Relaxed structures from a DFT study of these cases:
- MoO2Br2 adsorbed on a full inhibitor layer of bis(dimethylamino)dimethylsilane (bound by SiMe2(NMe2)2 + H* → SiC4H12N* + C2H7N; 1.8 per nm²) on amorphous Al2O3 with 7.2 OH per nm²
- the reaction O-H* + MoO2Br2 → O-MoO2Br* + HBr at a full inhibitor layer of bis(dimethylamino)dimethylsilane (bound by SiMe2(NMe2)2 + H* → SiC4H12N* + C2H7N; 1.8 per nm²) on amorphous Al2O3 with 7.2 OH per nm²
- the reaction O-[C4H12NSi]* + MoO2Br2 → O-MoOBr2(O[C4H12NSi])* at a full inhibitor layer of bis(dimethylamino)dimethylsilane (bound by SiMe2(NMe2)2 + H* → SiC4H12N* + C2H7N; 1.8 per nm²) on amorphous Al2O3 with 7.2 OH per nm²
- MoO2Br2 adsorbed on a full inhibitor layer of bis(dimethylamino)dimethylsilane (bound by SiMe2(NMe2)2 + H* → SiC4H12N* + C2H7N; 1.8 per nm²), less one molecule per cell, on amorphous Al2O3 with 7.2 OH per nm²
- the reaction O-H* + MoO2Br2 → O-MoO2Br* + HBr at a full inhibitor layer of bis(dimethylamino)dimethylsilane (bound by SiMe2(NMe2)2 + H* → SiC4H12N* + C2H7N; 1.8 per nm²), less one molecule per cell, on amorphous Al2O3 with 7.2 OH per nm²
- the reaction MoO2Br2 → MoO2Br* + Br* at a full inhibitor layer of bis(dimethylamino)dimethylsilane (bound by SiMe2(NMe2)2 + H* → SiC4H12N* + C2H7N; 1.8 per nm²), less one molecule per cell, on amorphous Al2O3 with 7.2 OH per nm²
- the reaction O-[C4H12NSi]* + MoO2Br2 → O-MoOBr2(O[C4H12NSi])* at a full inhibitor layer of bis(dimethylamino)dimethylsilane (bound by SiMe2(NMe2)2 + H* → SiC4H12N* + C2H7N; 1.8 per nm²), less one molecule per cell, on amorphous Al2O3 with 7.2 OH per nm²

They can include metastable forms and reference structures, such as a clean host or a free molecule. Learned potentials proposed many of the starting structures, and made any amorphous part.

A slab (Al36Br2C8H36MoN2O63Si2), relaxed in r2SCAN+rVV10 with the first 52 atoms held:
150
Lattice="10.3634 0 0 -0.0736 10.699 0 0 0 27.5" pbc="T T F"
H 0.559 4.656 6
H 9.607 0.713 6.199
H 5.632 10.403 6.731
O 0.467 5.129 6.829
O 9.748 10.666 6.761
H 9.216 6.821 7.071
O 5.081 10.394 7.52
H 5.85 3.325 7.611
H 1.074 0.032 7.696
O 8.667 6.339 7.703
O 9.895 2.857 7.856
O 7.309 9.059 7.923
O 7.394 1.112 8.008
O 5.21 2.731 8.013
O 2.407 3.369 8.13
Al 9.449 4.684 8.081
Al 1.776 5.05 8.104
O 2.843 6.349 8.106
Al 8.641 10.293 8.097
O 1.708 0.529 8.281
Al 1.059 2.227 8.485
Al 5.694 1.061 8.626
O 7.882 4.029 8.639
O 9.609 8.793 8.656
Al 8.473 2.212 8.85
Al 5.698 9.097 8.78
Al 8.071 7.672 8.858
O 3.776 9.044 9.201
Al 3.864 3.176 9.336
O 0.419 4.942 9.326
O 9.387 0.712 9.424
Al 3.141 7.388 9.432
O 4.031 1.361 9.509
O 6.329 7.542 9.528
Al 2.936 10.63 9.5
O 5.972 10.427 9.972
Al 6.879 4.149 10.114
O 0.801 2.328 10.245
O 5.134 4.168 10.174
Al 10.305 8.272 10.16
O 1.593 7.613 10.329
O 9.011 7.104 10.36
O 7.605 2.534 10.503
O 2.728 4.054 10.619
Al 0.226 0.58 10.739
O 4.096 6.629 10.674
Al 0.954 4.024 10.781
O 1.936 10.629 10.955
O 7.274 5.504 11.122
Al 5.875 6.843 11.183
O 9.971 9.604 11.252
Al 4.009 4.947 11.604
Al 5.892 10.108 11.63
Al 8.894 5.919 11.711
O 10.073 4.54 11.971
Al 8.009 1.805 12.084
Al 1.992 7.279 12.084
O 9.734 1.321 12.207
O 6.366 8.439 12.182
O 4.387 10.551 12.442
O 6.89 0.532 12.578
O 2.478 5.657 12.579
O 5.232 5.976 12.62
O 0.29 7.445 12.704
Al 2.558 10.405 12.721
O 4.488 3.595 12.761
Al 10.094 9.146 12.905
O 2.741 8.532 13.072
O 2.259 1.48 13.25
O 7.599 3.096 13.178
O 8.626 5.914 13.516
O 0.884 10.238 13.558
Al 0.379 1.232 13.719
Al 3.494 2.555 13.748
Al 5.996 3.362 13.759
Al 9.708 4.336 13.856
Al 7.056 8.503 13.859
O 8.803 8.624 13.945
Al 5.328 0.253 13.992
Al 2.254 5.429 14.32
Al 5.122 6.174 14.322
O 5.058 1.931 14.442
O 0.187 2.86 14.464
Al 9.971 7.049 14.488
O 0.549 5.505 14.559
O 2.626 3.74 14.769
O 6.492 7.151 14.803
O 6.54 9.97 14.773
O 3.691 10.18 14.755
O 9.358 0.825 14.907
H 1.707 3.361 14.931
O 6.014 4.731 14.893
O 3.491 6.594 14.888
Al 2.814 8.394 14.945
Al 7.637 5.629 15.086
O 1.007 8.005 15.291
O 8.59 4.118 15.35
Al 7.996 10.591 15.634
Al 9.133 2.46 15.725
H 3.529 10.459 15.672
O 8.845 6.73 15.938
H 8.541 7.594 16.31
H 0.921 7.998 16.283
O 7.628 1.44 16.503
O 3.185 8.723 16.639
O 8.39 9.282 16.699
H 4.66 1.818 16.875
O 2.038 1.635 17.008
H 6.485 3.956 16.97
H 5.079 0.099 17.069
O 1.521 4.318 17.324
H 9.144 9.414 17.28
O 9.863 2.554 17.387
C 5.091 1.083 17.554
H 3.327 5.735 17.62
Si 6.845 1.449 17.991
H 9.137 2.729 18.042
C 6.706 4.172 18.013
H 0.768 10.134 18.03
Mo 1.43 2.807 18.077
H 7.414 5.011 18.061
H 4.761 6.625 18.14
Si 2.897 8.144 18.115
C 3.69 6.484 18.324
N 1.129 8.06 18.272
H 4.461 1.009 18.435
H 5.769 4.485 18.49
N 7.26 2.994 18.678
H 1.018 6.014 18.736
C 0.542 9.321 18.727
H 9.821 9.21 18.829
H 7.221 9.857 18.765
H 9.854 6.883 18.864
C 0.568 6.952 19.046
C 7.435 0.155 19.183
H 3.582 6.082 19.333
H 4.655 9.33 19.385
H 3.162 10.272 19.42
H 8.482 0.277 19.465
C 3.567 9.259 19.452
Br 3.34 3.161 19.605
H 0.891 9.63 19.722
H 6.833 0.223 20.093
C 7.246 3.189 20.128
H 0.719 7.078 20.129
Br 0.215 2.146 20.211
H 7.849 4.065 20.385
H 3.326 8.841 20.434
H 6.226 3.358 20.498
H 7.675 2.333 20.641

A slab (Al36Br2C8H36MoN2O63Si2), relaxed in r2SCAN+rVV10 with the first 52 atoms held:
150
Lattice="10.3634 0 0 -0.0736 10.699 0 0 0 27.5" pbc="T T F"
H 0.559 4.656 6
H 9.607 0.713 6.199
H 5.632 10.403 6.731
O 0.467 5.129 6.829
O 9.748 10.666 6.761
H 9.216 6.821 7.071
O 5.081 10.394 7.52
H 5.85 3.325 7.611
H 1.074 0.032 7.696
O 8.667 6.339 7.703
O 9.895 2.857 7.856
O 7.309 9.059 7.923
O 7.394 1.112 8.008
O 5.21 2.731 8.013
O 2.407 3.369 8.13
Al 9.449 4.684 8.081
Al 1.776 5.05 8.104
O 2.843 6.349 8.106
Al 8.641 10.293 8.097
O 1.708 0.529 8.281
Al 1.059 2.227 8.485
Al 5.694 1.061 8.626
O 7.882 4.029 8.639
O 9.609 8.793 8.656
Al 8.473 2.212 8.85
Al 5.698 9.097 8.78
Al 8.071 7.672 8.858
O 3.776 9.044 9.201
Al 3.864 3.176 9.336
O 0.419 4.942 9.326
O 9.387 0.712 9.424
Al 3.141 7.388 9.432
O 4.031 1.361 9.509
O 6.329 7.542 9.528
Al 2.936 10.63 9.5
O 5.972 10.427 9.972
Al 6.879 4.149 10.114
O 0.801 2.328 10.245
O 5.134 4.168 10.174
Al 10.305 8.272 10.16
O 1.593 7.613 10.329
O 9.011 7.104 10.36
O 7.605 2.534 10.503
O 2.728 4.054 10.619
Al 0.226 0.58 10.739
O 4.096 6.629 10.674
Al 0.954 4.024 10.781
O 1.936 10.629 10.955
O 7.274 5.504 11.122
Al 5.875 6.843 11.183
O 9.971 9.604 11.252
Al 4.009 4.947 11.604
Al 5.875 10.125 11.637
Al 8.9 5.921 11.7
O 10.066 4.534 11.955
Al 8.011 1.809 12.087
Al 2.003 7.223 12.097
O 9.733 1.318 12.204
O 6.352 8.456 12.184
O 4.38 10.551 12.5
O 6.881 0.548 12.573
O 5.272 5.938 12.585
O 0.267 7.403 12.643
O 2.516 5.646 12.694
Al 2.543 10.403 12.67
O 4.525 3.569 12.759
Al 10.127 9.118 12.893
O 2.728 8.555 13.021
O 7.631 3.08 13.224
O 2.287 1.455 13.267
O 8.623 5.887 13.511
O 0.892 10.241 13.528
Al 0.388 1.217 13.703
Al 3.503 2.562 13.75
Al 6.011 3.343 13.787
Al 9.724 4.337 13.828
Al 7.081 8.535 13.844
O 8.824 8.609 13.923
Al 5.332 0.243 14.037
Al 5.19 6.183 14.266
O 0.193 2.854 14.403
Al 9.935 7.029 14.423
O 5.053 1.919 14.486
O 0.539 5.513 14.543
Al 2.284 5.479 14.574
H 1.657 3.342 14.814
O 2.599 3.713 14.76
O 3.614 6.701 14.799
O 6.544 7.158 14.757
O 6.593 10.002 14.778
O 9.404 0.802 14.943
O 6.042 4.733 14.901
Al 2.851 8.396 14.879
O 3.808 10.037 14.902
Al 7.655 5.62 15.097
O 0.978 8.057 15.099
O 8.655 4.128 15.398
Al 9.194 2.455 15.707
Al 8.012 10.624 15.694
H 3.699 10.299 15.832
O 8.845 6.756 15.923
H 0.854 8.355 16.01
H 8.513 7.61 16.29
O 7.701 1.54 16.523
O 2.901 8.431 16.68
O 8.289 9.296 16.776
O 2.197 1.12 16.914
H 4.629 1.215 16.892
H 0.314 5.032 16.928
N 2.332 5.682 16.933
H 3.954 4.293 17.038
H 5.387 5.863 17.114
H 5.448 10.384 17.145
O 10.221 2.446 17.239
H 2.352 3.589 17.198
H 5.646 7.61 17.249
H 0.516 6.714 17.338
H 8.978 9.452 17.433
C 2.963 4.451 17.462
C 0.952 5.727 17.473
C 5.26 0.654 17.584
C 5.079 6.764 17.648
Si 3.242 7.135 17.58
H 8.193 4.205 17.682
Si 6.804 1.601 17.942
H 10.036 3.163 17.864
O 0.038 10.463 18.066
Mo 1.134 1.099 18.235
N 6.44 3.246 18.356
H 4.687 0.441 18.484
H 0.934 5.487 18.54
C 7.548 4.171 18.561
H 3.04 4.486 18.554
H 7.161 5.185 18.704
H 5.379 6.634 18.69
H 7.845 10.432 19.162
H 4.64 2.69 19.318
C 2.683 7.38 19.341
C 7.7 0.783 19.354
H 8.158 3.927 19.446
H 1.684 7.811 19.425
C 5.493 3.357 19.464
H 5.11 4.379 19.521
H 8.625 1.286 19.639
H 3.376 8.061 19.84
H 2.696 6.439 19.9
Br 2.588 0.211 19.99
Br 0.653 2.914 19.999
H 7.037 0.822 20.225
H 5.949 3.123 20.438

A slab (Al36Br2C8H36MoN2O63Si2), relaxed in r2SCAN+rVV10 with the first 52 atoms held:
150
Lattice="10.3634 0 0 -0.0736 10.699 0 0 0 27.5" pbc="T T F"
H 0.559 4.656 6
H 9.607 0.713 6.199
H 5.632 10.403 6.731
O 0.467 5.129 6.829
O 9.748 10.666 6.761
H 9.216 6.821 7.071
O 5.081 10.394 7.52
H 5.85 3.325 7.611
H 1.074 0.032 7.696
O 8.667 6.339 7.703
O 9.895 2.857 7.856
O 7.309 9.059 7.923
O 7.394 1.112 8.008
O 5.21 2.731 8.013
O 2.407 3.369 8.13
Al 9.449 4.684 8.081
Al 1.776 5.05 8.104
O 2.843 6.349 8.106
Al 8.641 10.293 8.097
O 1.708 0.529 8.281
Al 1.059 2.227 8.485
Al 5.694 1.061 8.626
O 7.882 4.029 8.639
O 9.609 8.793 8.656
Al 8.473 2.212 8.85
Al 5.698 9.097 8.78
Al 8.071 7.672 8.858
O 3.776 9.044 9.201
Al 3.864 3.176 9.336
O 0.419 4.942 9.326
O 9.387 0.712 9.424
Al 3.141 7.388 9.432
O 4.031 1.361 9.509
O 6.329 7.542 9.528
Al 2.936 10.63 9.5
O 5.972 10.427 9.972
Al 6.879 4.149 10.114
O 0.801 2.328 10.245
O 5.134 4.168 10.174
Al 10.305 8.272 10.16
O 1.593 7.613 10.329
O 9.011 7.104 10.36
O 7.605 2.534 10.503
O 2.728 4.054 10.619
Al 0.226 0.58 10.739
O 4.096 6.629 10.674
Al 0.954 4.024 10.781
O 1.936 10.629 10.955
O 7.274 5.504 11.122
Al 5.875 6.843 11.183
O 9.971 9.604 11.252
Al 4.009 4.947 11.604
Al 5.871 10.121 11.642
Al 8.896 5.925 11.705
O 10.068 4.538 11.963
Al 8.002 1.809 12.089
Al 1.99 7.275 12.079
O 9.734 1.336 12.198
O 6.354 8.457 12.204
O 4.38 10.555 12.508
O 6.882 0.535 12.586
O 2.469 5.647 12.565
O 5.236 5.968 12.616
O 0.277 7.419 12.663
Al 2.544 10.405 12.692
O 4.473 3.599 12.8
Al 10.106 9.127 12.902
O 7.581 3.123 13.146
O 2.733 8.54 13.064
O 2.291 1.453 13.3
O 8.623 5.913 13.508
O 0.877 10.251 13.53
Al 0.373 1.237 13.711
Al 3.507 2.547 13.805
Al 5.998 3.362 13.781
Al 9.698 4.326 13.828
Al 7.068 8.54 13.885
O 8.816 8.6 13.938
Al 5.369 0.237 14.05
Al 2.252 5.396 14.299
Al 5.13 6.173 14.318
O 0.236 2.882 14.435
O 5.075 1.921 14.486
Al 9.943 7.035 14.457
O 0.548 5.505 14.557
O 2.601 3.722 14.82
O 6.494 7.162 14.791
O 6.642 10.025 14.832
O 9.357 0.889 14.891
H 1.651 3.342 14.89
O 6.015 4.734 14.919
O 3.485 6.566 14.856
Al 2.831 8.351 14.942
O 3.882 10.007 14.902
Al 7.63 5.628 15.074
O 0.965 8.06 15.161
O 8.59 4.103 15.306
Al 8.101 10.614 15.731
Al 9.261 2.499 15.805
O 8.85 6.702 15.938
H 3.833 10.098 15.871
H 0.79 8.425 16.04
H 8.579 7.564 16.344
O 7.853 1.468 16.689
O 3.013 8.547 16.681
O 8.502 9.243 16.721
H 5.143 2.739 17.141
H 10.013 4.192 17.18
H 1.915 5.59 17.201
H 4.85 1.007 17.268
O 10.08 3.228 17.275
H 4.801 6.057 17.349
H 7.64 4.173 17.409
H 9.107 9.466 17.441
C 5.283 1.869 17.784
H 0.686 6.72 17.787
Br 0.529 0.479 17.879
C 1.687 6.323 17.983
H 5.515 7.532 18.012
Si 3.015 7.64 18.041
C 4.699 6.813 18.136
Si 7.058 1.529 18.157
C 7.427 4.175 18.477
H 6.361 4.38 18.62
H 6.91 9.801 18.581
H 4.688 2.007 18.688
H 1.642 5.769 18.921
H 4.431 9.764 18.947
H 8.004 4.97 18.953
N 7.788 2.872 19.075
H 4.834 6.31 19.097
C 7.189 10.685 19.156
Mo 10.319 2.741 19.337
N 2.748 8.611 19.423
H 8.215 10.557 19.506
H 3.065 10.695 19.581
Br 2.392 2.967 19.664
C 3.611 9.746 19.67
O 9.987 4.34 19.792
H 6.605 0.032 20.028
H 0.999 7.683 20.12
C 1.635 8.539 20.344
H 1.018 9.446 20.297
C 7.29 2.885 20.473
H 6.2 3.017 20.492
O 9.856 1.765 20.628
H 4.055 9.704 20.675
H 7.559 1.967 20.985
H 7.75 3.723 20.999
H 1.988 8.431 21.379

A slab (Al36Br2C8H36MoN2O63Si2), relaxed in r2SCAN+rVV10 with the first 52 atoms held:
150
Lattice="10.3634 0 0 -0.0736 10.699 0 0 0 27.5" pbc="T T F"
H 0.559 4.656 6
H 9.607 0.713 6.199
H 5.632 10.403 6.731
O 0.467 5.129 6.829
O 9.748 10.666 6.761
H 9.216 6.821 7.071
O 5.081 10.394 7.52
H 5.85 3.325 7.611
H 1.074 0.032 7.696
O 8.667 6.339 7.703
O 9.895 2.857 7.856
O 7.309 9.059 7.923
O 7.394 1.112 8.008
O 5.21 2.731 8.013
O 2.407 3.369 8.13
Al 9.449 4.684 8.081
Al 1.776 5.05 8.104
O 2.843 6.349 8.106
Al 8.641 10.293 8.097
O 1.708 0.529 8.281
Al 1.059 2.227 8.485
Al 5.694 1.061 8.626
O 7.882 4.029 8.639
O 9.609 8.793 8.656
Al 8.473 2.212 8.85
Al 5.698 9.097 8.78
Al 8.071 7.672 8.858
O 3.776 9.044 9.201
Al 3.864 3.176 9.336
O 0.419 4.942 9.326
O 9.387 0.712 9.424
Al 3.141 7.388 9.432
O 4.031 1.361 9.509
O 6.329 7.542 9.528
Al 2.936 10.63 9.5
O 5.972 10.427 9.972
Al 6.879 4.149 10.114
O 0.801 2.328 10.245
O 5.134 4.168 10.174
Al 10.305 8.272 10.16
O 1.593 7.613 10.329
O 9.011 7.104 10.36
O 7.605 2.534 10.503
O 2.728 4.054 10.619
Al 0.226 0.58 10.739
O 4.096 6.629 10.674
Al 0.954 4.024 10.781
O 1.936 10.629 10.955
O 7.274 5.504 11.122
Al 5.875 6.843 11.183
O 9.971 9.604 11.252
Al 4.009 4.947 11.604
Al 5.883 10.114 11.636
Al 8.895 5.923 11.707
O 10.062 4.537 11.959
Al 8.015 1.801 12.088
Al 1.992 7.289 12.083
O 9.737 1.305 12.217
O 6.365 8.444 12.188
O 4.379 10.542 12.477
O 6.886 0.536 12.58
O 2.468 5.658 12.554
O 5.236 5.967 12.612
O 0.284 7.441 12.682
Al 2.543 10.397 12.707
O 4.485 3.594 12.782
Al 10.088 9.143 12.9
O 2.748 8.537 13.073
O 7.621 3.093 13.197
O 2.263 1.458 13.272
O 8.618 5.914 13.509
O 0.883 10.219 13.566
Al 0.374 1.213 13.748
Al 3.493 2.542 13.768
Al 6.004 3.344 13.774
Al 9.681 4.326 13.837
Al 7.065 8.506 13.864
O 8.813 8.61 13.949
Al 5.329 0.229 14.023
Al 2.24 5.423 14.284
Al 5.131 6.161 14.31
O 5.056 1.911 14.449
O 0.149 2.855 14.441
O 0.537 5.485 14.536
Al 9.981 7.048 14.471
O 2.619 3.742 14.776
O 6.49 7.151 14.797
O 6.561 9.964 14.789
O 9.358 0.809 14.939
O 6.032 4.728 14.894
O 3.496 6.559 14.861
O 3.763 10.102 14.854
H 1.725 3.349 14.984
Al 2.83 8.37 14.958
Al 7.64 5.649 15.083
O 1.052 7.924 15.276
O 8.599 4.147 15.376
Al 9.118 2.469 15.7
Al 7.979 10.616 15.683
H 3.678 10.293 15.803
O 8.851 6.754 15.93
H 1.107 7.531 16.222
O 7.493 1.551 16.345
H 8.574 7.616 16.321
O 1.826 1.633 16.692
H 5.253 3.601 16.673
O 3.218 8.571 16.69
O 8.421 9.359 16.79
H 4.236 2.181 16.936
H 2.377 5.001 16.914
H 0.616 4.914 17.149
H 4.549 5.726 17.179
H 9.215 9.53 17.313
O 9.8 2.441 17.397
C 5.039 2.783 17.358
H 7.621 4.471 17.581
C 1.553 5.291 17.569
Si 6.561 1.801 17.714
N 1.49 6.746 17.718
H 5.591 10.207 17.78
Si 3.041 7.588 17.962
H 9.027 2.545 18.09
C 4.454 6.368 18.055
Mo 1.023 1.458 18.19
H 9.818 6.694 18.226
H 5.384 6.937 18.158
H 4.667 3.21 18.293
O 0.272 10.606 18.272
C 6.238 0.14 18.468
H 1.72 4.792 18.532
C 7.501 4.214 18.634
C 0.39 7.094 18.625
H 0.296 8.177 18.713
H 7.088 10.306 18.7
N 7.579 2.754 18.806
H 4.361 5.721 18.931
H 6.55 4.621 18.992
H 8.32 4.683 19.186
H 5.644 0.236 19.378
Br 3.038 1.166 19.576
H 0.538 6.677 19.63
C 2.988 8.439 19.609
H 2.182 9.164 19.707
H 3.928 8.956 19.808
C 7.375 2.42 20.227
Br 0.335 2.955 20.157
H 7.655 1.387 20.423
H 2.856 7.682 20.389
H 6.328 2.57 20.527
H 8.003 3.061 20.843

A slab (Al36C8H36N2O61Si2), relaxed in r2SCAN+rVV10 with the first 52 atoms held:
145
Lattice="10.3634 0 0 -0.0736 10.699 0 0 0 27.5" pbc="T T F"
H 0.559 4.656 6
H 9.607 0.713 6.199
H 5.632 10.403 6.731
O 0.467 5.129 6.829
O 9.748 10.666 6.761
H 9.216 6.821 7.071
O 5.081 10.394 7.52
H 5.85 3.325 7.611
H 1.074 0.032 7.696
O 8.667 6.339 7.703
O 9.895 2.857 7.856
O 7.309 9.059 7.923
O 7.394 1.112 8.008
O 5.21 2.731 8.013
O 2.407 3.369 8.13
Al 9.449 4.684 8.081
Al 1.776 5.05 8.104
O 2.843 6.349 8.106
Al 8.641 10.293 8.097
O 1.708 0.529 8.281
Al 1.059 2.227 8.485
Al 5.694 1.061 8.626
O 7.882 4.029 8.639
O 9.609 8.793 8.656
Al 8.473 2.212 8.85
Al 5.698 9.097 8.78
Al 8.071 7.672 8.858
O 3.776 9.044 9.201
Al 3.864 3.176 9.336
O 0.419 4.942 9.326
O 9.387 0.712 9.424
Al 3.141 7.388 9.432
O 4.031 1.361 9.509
O 6.329 7.542 9.528
Al 2.936 10.63 9.5
O 5.972 10.427 9.972
Al 6.879 4.149 10.114
O 0.801 2.328 10.245
O 5.134 4.168 10.174
Al 10.305 8.272 10.16
O 1.593 7.613 10.329
O 9.011 7.104 10.36
O 7.605 2.534 10.503
O 2.728 4.054 10.619
Al 0.226 0.58 10.739
O 4.096 6.629 10.674
Al 0.954 4.024 10.781
O 1.936 10.629 10.955
O 7.274 5.504 11.122
Al 5.875 6.843 11.183
O 9.971 9.604 11.252
Al 4.009 4.947 11.604
Al 5.875 10.116 11.638
Al 8.893 5.926 11.707
O 10.066 4.547 11.955
Al 8.005 1.811 12.09
Al 1.993 7.279 12.083
O 9.728 1.313 12.201
O 6.364 8.454 12.203
O 4.377 10.545 12.49
O 6.864 0.552 12.583
O 2.478 5.653 12.567
O 5.234 5.974 12.618
O 0.283 7.432 12.672
Al 2.545 10.394 12.692
O 4.488 3.597 12.796
Al 10.094 9.136 12.9
O 2.737 8.533 13.079
O 7.606 3.114 13.175
O 2.296 1.437 13.302
O 8.625 5.916 13.513
O 0.884 10.232 13.54
Al 0.369 1.221 13.717
Al 3.502 2.551 13.789
Al 6.009 3.35 13.792
Al 9.696 4.333 13.83
Al 7.073 8.525 13.886
O 8.821 8.599 13.946
Al 5.365 0.24 14.023
Al 2.256 5.403 14.299
Al 5.144 6.166 14.32
O 0.234 2.883 14.372
O 5.06 1.918 14.488
O 0.552 5.503 14.545
Al 9.966 7.043 14.452
H 1.6 3.337 14.795
O 2.575 3.714 14.799
O 6.501 7.156 14.809
O 6.62 10.009 14.805
O 9.387 0.854 14.918
O 6.036 4.729 14.911
O 3.5 6.559 14.882
O 3.887 10.003 14.885
Al 2.828 8.349 14.958
Al 7.653 5.622 15.1
O 1.005 7.996 15.234
O 8.642 4.136 15.355
Al 8.025 10.679 15.709
Al 9.242 2.499 15.796
O 8.862 6.748 15.94
H 3.906 10.102 15.852
H 0.874 7.919 16.224
H 8.563 7.606 16.315
O 7.67 1.57 16.493
O 3.119 8.559 16.709
O 8.408 9.384 16.805
H 4.627 1.552 17.043
H 2.273 6.024 17.205
O 10.181 2.459 17.258
H 0.516 3.1 17.387
H 0.561 5.558 17.355
H 9.143 9.513 17.408
H 5.802 5.261 17.532
H 4.821 3.797 17.568
H 5.317 0.042 17.664
H 0.885 10.611 17.696
C 5.223 1.119 17.849
C 1.382 6.102 17.835
Si 6.919 1.879 17.964
N 1.017 7.51 18.009
C 5.59 4.348 18.109
Si 2.367 8.639 18.131
H 8.188 5.126 18.204
N 6.784 3.553 18.29
H 2.502 0.378 18.367
C 1.637 10.326 18.438
H 9.376 7.133 18.53
H 4.677 1.243 18.788
H 1.607 5.617 18.797
C 7.869 4.317 18.876
C 10.261 7.627 18.937
H 9 1.276 19.136
H 8.737 3.682 19.05
H 5.176 4.671 19.076
H 10.017 8.675 19.123
H 7.75 10.654 19.189
C 7.943 1.039 19.272
H 3.975 7.169 19.299
H 1.188 10.433 19.429
C 3.542 8.153 19.494
H 4.369 8.864 19.571
H 7.561 4.774 19.828
H 0.122 7.164 19.91
H 7.638 1.339 20.277
H 3.045 8.117 20.467

A slab (Al36C8H36N2O61Si2), relaxed in r2SCAN+rVV10 with the first 52 atoms held:
145
Lattice="10.3634 0 0 -0.0736 10.699 0 0 0 27.5" pbc="T T F"
H 0.559 4.656 6
H 9.607 0.713 6.199
H 5.632 10.403 6.731
O 0.467 5.129 6.829
O 9.748 10.666 6.761
H 9.216 6.821 7.071
O 5.081 10.394 7.52
H 5.85 3.325 7.611
H 1.074 0.032 7.696
O 8.667 6.339 7.703
O 9.895 2.857 7.856
O 7.309 9.059 7.923
O 7.394 1.112 8.008
O 5.21 2.731 8.013
O 2.407 3.369 8.13
Al 9.449 4.684 8.081
Al 1.776 5.05 8.104
O 2.843 6.349 8.106
Al 8.641 10.293 8.097
O 1.708 0.529 8.281
Al 1.059 2.227 8.485
Al 5.694 1.061 8.626
O 7.882 4.029 8.639
O 9.609 8.793 8.656
Al 8.473 2.212 8.85
Al 5.698 9.097 8.78
Al 8.071 7.672 8.858
O 3.776 9.044 9.201
Al 3.864 3.176 9.336
O 0.419 4.942 9.326
O 9.387 0.712 9.424
Al 3.141 7.388 9.432
O 4.031 1.361 9.509
O 6.329 7.542 9.528
Al 2.936 10.63 9.5
O 5.972 10.427 9.972
Al 6.879 4.149 10.114
O 0.801 2.328 10.245
O 5.134 4.168 10.174
Al 10.305 8.272 10.16
O 1.593 7.613 10.329
O 9.011 7.104 10.36
O 7.605 2.534 10.503
O 2.728 4.054 10.619
Al 0.226 0.58 10.739
O 4.096 6.629 10.674
Al 0.954 4.024 10.781
O 1.936 10.629 10.955
O 7.274 5.504 11.122
Al 5.875 6.843 11.183
O 9.971 9.604 11.252
Al 4.009 4.947 11.604
Al 5.875 10.115 11.639
Al 8.893 5.926 11.707
O 10.064 4.545 11.954
Al 8.004 1.811 12.091
Al 1.992 7.278 12.082
O 9.727 1.312 12.204
O 6.366 8.455 12.204
O 4.377 10.546 12.493
O 6.865 0.551 12.583
O 2.477 5.652 12.565
O 5.234 5.975 12.617
O 0.282 7.432 12.668
Al 2.545 10.392 12.691
O 4.49 3.597 12.801
Al 10.095 9.136 12.899
O 2.736 8.532 13.078
O 7.604 3.112 13.176
O 2.299 1.432 13.307
O 8.624 5.917 13.512
O 0.884 10.23 13.541
Al 0.369 1.218 13.72
Al 3.503 2.55 13.792
Al 6.01 3.349 13.802
Al 9.694 4.331 13.827
Al 7.076 8.526 13.887
O 8.824 8.601 13.949
Al 5.366 0.237 14.027
Al 2.257 5.401 14.297
Al 5.147 6.167 14.319
O 0.237 2.882 14.375
Al 9.968 7.042 14.449
O 5.059 1.915 14.494
O 0.552 5.5 14.54
H 1.593 3.335 14.785
O 2.571 3.712 14.797
O 6.502 7.16 14.811
O 6.626 10.011 14.806
O 9.397 0.853 14.931
O 6.038 4.734 14.913
O 3.503 6.555 14.877
O 3.903 9.981 14.892
Al 2.831 8.342 14.958
Al 7.655 5.623 15.102
O 1.01 7.987 15.233
O 8.642 4.136 15.348
Al 8.028 10.682 15.714
Al 9.241 2.504 15.801
O 8.868 6.749 15.936
H 3.943 10.058 15.861
H 0.889 7.868 16.223
H 8.568 7.603 16.317
O 7.661 1.58 16.482
O 3.123 8.54 16.712
O 8.395 9.394 16.825
H 4.58 1.131 17.003
H 2.352 5.973 17.178
O 10.162 2.507 17.273
H 0.573 3.064 17.342
H 4.916 4.894 17.301
H 0.649 5.462 17.289
H 9.137 9.521 17.42
H 4.288 3.269 17.564
H 5.463 10.458 17.607
H 0.85 10.512 17.652
C 5.258 0.802 17.794
H 7.208 5.412 17.777
C 1.448 6.019 17.791
Si 6.784 1.865 17.884
N 6.329 3.511 18.015
C 4.975 4.017 17.959
N 1.04 7.413 17.979
Si 2.357 8.581 18.128
H 2.413 0.32 18.41
H 8.307 4.151 18.353
C 7.283 4.521 18.423
C 1.569 10.244 18.433
H 9.417 6.937 18.478
H 4.711 0.828 18.74
H 1.667 5.526 18.75
C 10.271 7.479 18.896
H 4.613 4.325 18.952
H 9.971 8.512 19.072
H 8.854 1.816 19.221
H 8.025 0.259 19.261
C 7.873 1.342 19.296
H 4 7.145 19.283
H 7.101 4.871 19.45
H 1.066 10.328 19.398
C 3.528 8.108 19.497
H 4.328 8.845 19.603
H 0.145 7.031 19.872
H 7.426 1.589 20.262
H 3.02 8.028 20.462
